Relaxed surfaces of Ta9Au2 (P4/nmm)

Miller indices refer to the conventional cell with roughly a = 3.3 Å, c = 36.6 Å. A slab's termination, or an adsorbate's site, needn't be the most stable one. Unless it was free, the lattice is the bulk crystal's, which may come from another functional.

A (001) slab (4 Au and 18 Ta atoms), relaxed in RPBE:
22
Lattice="3.3723 0 0 0 3.3723 0 0 0 48.9405" pbc="T T F"
Au 0.843 0.843 7.401
Ta 2.529 2.529 9.027
Ta 0.843 0.843 10.584
Ta 2.529 2.529 12.208
Ta 0.843 0.843 13.926
Ta 2.529 2.529 15.539
Ta 0.843 0.843 17.089
Au 2.529 2.529 18.77
Ta 0.843 0.843 20.446
Ta 2.529 2.529 21.998
Ta 0.843 0.843 23.616
Ta 2.529 2.529 25.325
Ta 0.843 0.843 26.942
Ta 2.529 2.529 28.495
Au 0.843 0.843 30.171
Ta 2.529 2.529 31.851
Ta 0.843 0.843 33.401
Ta 2.529 2.529 35.015
Ta 0.843 0.843 36.732
Ta 2.529 2.529 38.357
Ta 0.843 0.843 39.914
Au 2.529 2.529 41.539

A (001) slab with CO added as an adsorbate (16 Au, 1 C, 1 O and 72 Ta atoms), relaxed in RPBE with the first 44 atoms held:
90
Lattice="6.7447 0 0 0 6.7447 0 0 0 48.9405" pbc="T T F"
Au 0.843 0.843 6.151
Au 4.215 0.843 6.151
Au 0.843 4.215 6.151
Au 4.215 4.215 6.151
Ta 2.529 2.529 7.777
Ta 5.902 2.529 7.777
Ta 2.529 5.902 7.777
Ta 5.902 5.902 7.777
Ta 0.843 0.843 9.334
Ta 4.215 0.843 9.334
Ta 0.843 4.215 9.334
Ta 4.215 4.215 9.334
Ta 2.529 2.529 10.958
Ta 5.902 2.529 10.958
Ta 2.529 5.902 10.958
Ta 5.902 5.902 10.958
Ta 0.843 0.843 12.676
Ta 4.215 0.843 12.676
Ta 0.843 4.215 12.676
Ta 4.215 4.215 12.676
Ta 2.529 2.529 14.289
Ta 5.902 2.529 14.289
Ta 2.529 5.902 14.289
Ta 5.902 5.902 14.289
Ta 0.843 0.843 15.839
Ta 4.215 0.843 15.839
Ta 0.843 4.215 15.839
Ta 4.215 4.215 15.839
Au 2.529 2.529 17.52
Au 5.902 2.529 17.52
Au 2.529 5.902 17.52
Au 5.902 5.902 17.52
Ta 0.843 0.843 19.196
Ta 4.215 0.843 19.196
Ta 0.843 4.215 19.196
Ta 4.215 4.215 19.196
Ta 2.529 2.529 20.748
Ta 5.902 2.529 20.748
Ta 2.529 5.902 20.748
Ta 5.902 5.902 20.748
Ta 0.843 0.843 22.366
Ta 4.215 0.843 22.366
Ta 0.843 4.215 22.366
Ta 4.215 4.215 22.366
Ta 2.529 2.529 24.083
Ta 5.902 2.529 24.083
Ta 2.529 5.902 24.083
Ta 5.901 5.902 24.083
Ta 0.843 0.843 25.698
Ta 4.215 0.843 25.7
Ta 0.843 4.216 25.7
Ta 4.215 4.216 25.7
Ta 2.528 2.529 27.252
Ta 5.902 2.529 27.252
Ta 2.529 5.903 27.252
Ta 5.902 5.903 27.252
Au 0.843 0.843 28.925
Au 4.215 0.844 28.925
Au 0.843 4.216 28.925
Au 4.215 4.215 28.92
Ta 2.531 2.532 30.603
Ta 5.9 2.532 30.603
Ta 2.531 5.9 30.602
Ta 5.9 5.9 30.602
Ta 0.843 0.844 32.139
Ta 4.215 0.844 32.157
Ta 0.843 4.216 32.157
Ta 4.215 4.216 32.151
Ta 2.527 2.527 33.768
Ta 5.904 2.527 33.768
Ta 2.527 5.905 33.768
Ta 5.904 5.905 33.768
Ta 0.843 0.844 35.47
Ta 4.215 0.843 35.496
Ta 0.843 4.217 35.496
Ta 4.215 4.216 35.463
Ta 2.51 2.51 37.106
Ta 5.921 2.51 37.106
Ta 2.51 5.922 37.107
Ta 5.921 5.922 37.107
Ta 4.215 4.215 38.526
Ta 4.215 0.845 38.643
Ta 0.843 4.216 38.643
Ta 0.843 0.845 39.016
Au 2.681 2.683 40.276
Au 5.749 2.683 40.276
Au 2.683 5.75 40.274
Au 5.748 5.75 40.274
C 0.843 0.84 41.222
O 0.843 0.839 42.4

A (001) slab (16 Au and 72 Ta atoms), relaxed in RPBE with the first 44 atoms held:
88
Lattice="6.7447 0 0 0 6.7447 0 0 0 48.9405" pbc="T T F"
Au 0.843 0.843 6.151
Au 4.215 0.843 6.151
Au 0.843 4.215 6.151
Au 4.215 4.215 6.151
Ta 2.529 2.529 7.777
Ta 5.902 2.529 7.777
Ta 2.529 5.902 7.777
Ta 5.902 5.902 7.777
Ta 0.843 0.843 9.334
Ta 4.215 0.843 9.334
Ta 0.843 4.215 9.334
Ta 4.215 4.215 9.334
Ta 2.529 2.529 10.958
Ta 5.902 2.529 10.958
Ta 2.529 5.902 10.958
Ta 5.902 5.902 10.958
Ta 0.843 0.843 12.676
Ta 4.215 0.843 12.676
Ta 0.843 4.215 12.676
Ta 4.215 4.215 12.676
Ta 2.529 2.529 14.289
Ta 5.902 2.529 14.289
Ta 2.529 5.902 14.289
Ta 5.902 5.902 14.289
Ta 0.843 0.843 15.839
Ta 4.215 0.843 15.839
Ta 0.843 4.215 15.839
Ta 4.215 4.215 15.839
Au 2.529 2.529 17.52
Au 5.902 2.529 17.52
Au 2.529 5.902 17.52
Au 5.902 5.902 17.52
Ta 0.843 0.843 19.196
Ta 4.215 0.843 19.196
Ta 0.843 4.215 19.196
Ta 4.215 4.215 19.196
Ta 2.529 2.529 20.748
Ta 5.902 2.529 20.748
Ta 2.529 5.902 20.748
Ta 5.902 5.902 20.748
Ta 0.843 0.843 22.366
Ta 4.215 0.843 22.366
Ta 0.843 4.215 22.366
Ta 4.215 4.215 22.366
Ta 2.529 2.529 24.081
Ta 5.902 2.529 24.081
Ta 2.529 5.902 24.081
Ta 5.902 5.902 24.081
Ta 0.843 0.843 25.696
Ta 4.215 0.844 25.696
Ta 0.843 4.216 25.696
Ta 4.215 4.216 25.696
Ta 2.53 2.532 27.249
Ta 5.901 2.532 27.249
Ta 2.532 5.901 27.249
Ta 5.899 5.901 27.249
Au 0.843 0.842 28.914
Au 4.215 0.846 28.92
Au 0.843 4.218 28.92
Au 4.215 4.215 28.926
Ta 2.527 2.529 30.603
Ta 5.904 2.529 30.603
Ta 2.528 5.905 30.602
Ta 5.903 5.905 30.602
Ta 0.843 0.844 32.149
Ta 4.215 0.845 32.148
Ta 0.843 4.217 32.148
Ta 4.215 4.216 32.147
Ta 2.529 2.531 33.759
Ta 5.902 2.531 33.759
Ta 2.529 5.903 33.759
Ta 5.901 5.903 33.759
Ta 0.843 0.844 35.486
Ta 4.215 0.845 35.485
Ta 0.843 4.217 35.485
Ta 4.215 4.217 35.483
Ta 2.531 2.532 37.11
Ta 5.9 2.532 37.11
Ta 2.531 5.902 37.11
Ta 5.9 5.902 37.11
Ta 0.843 0.844 38.665
Ta 4.215 0.844 38.667
Ta 0.843 4.217 38.667
Ta 4.215 4.217 38.673
Au 2.527 2.528 40.291
Au 5.904 2.528 40.291
Au 2.527 5.905 40.291
Au 5.904 5.905 40.291
